Relaxed surfaces of TeMg (P63/mmc)

Miller indices refer to the conventional cell with roughly a = 4.0 Å, c = 7.8 Å. A slab's termination, or an adsorbate's site, needn't be the most stable one. Unless it was free, the lattice is the bulk crystal's, which may come from another functional.

A (0001) slab (8 Mg and 8 Te atoms), relaxed in r2SCAN+rVV10 with the first 6 atoms held:
16
Lattice="4.0895 0 0 0 7.0832 0 0 0 29.4033" pbc="T T F"
Mg 2.045 1.181 12.816
Mg 0 4.722 12.816
Te 0 0 14.702
Te 2.045 3.542 14.702
Mg 0 2.361 16.587
Mg 2.045 5.903 16.587
Te 0 0.218 7.153
Mg 2.045 6.168 8.575
Mg 0 2.101 9.131
Te 2.045 3.758 10.133
Te 0 0.089 11.218
Te 2.045 3.453 18.185
Te 0 6.867 19.27
Mg 2.045 1.441 20.272
Mg 0 4.456 20.828
Te 2.045 3.323 22.25
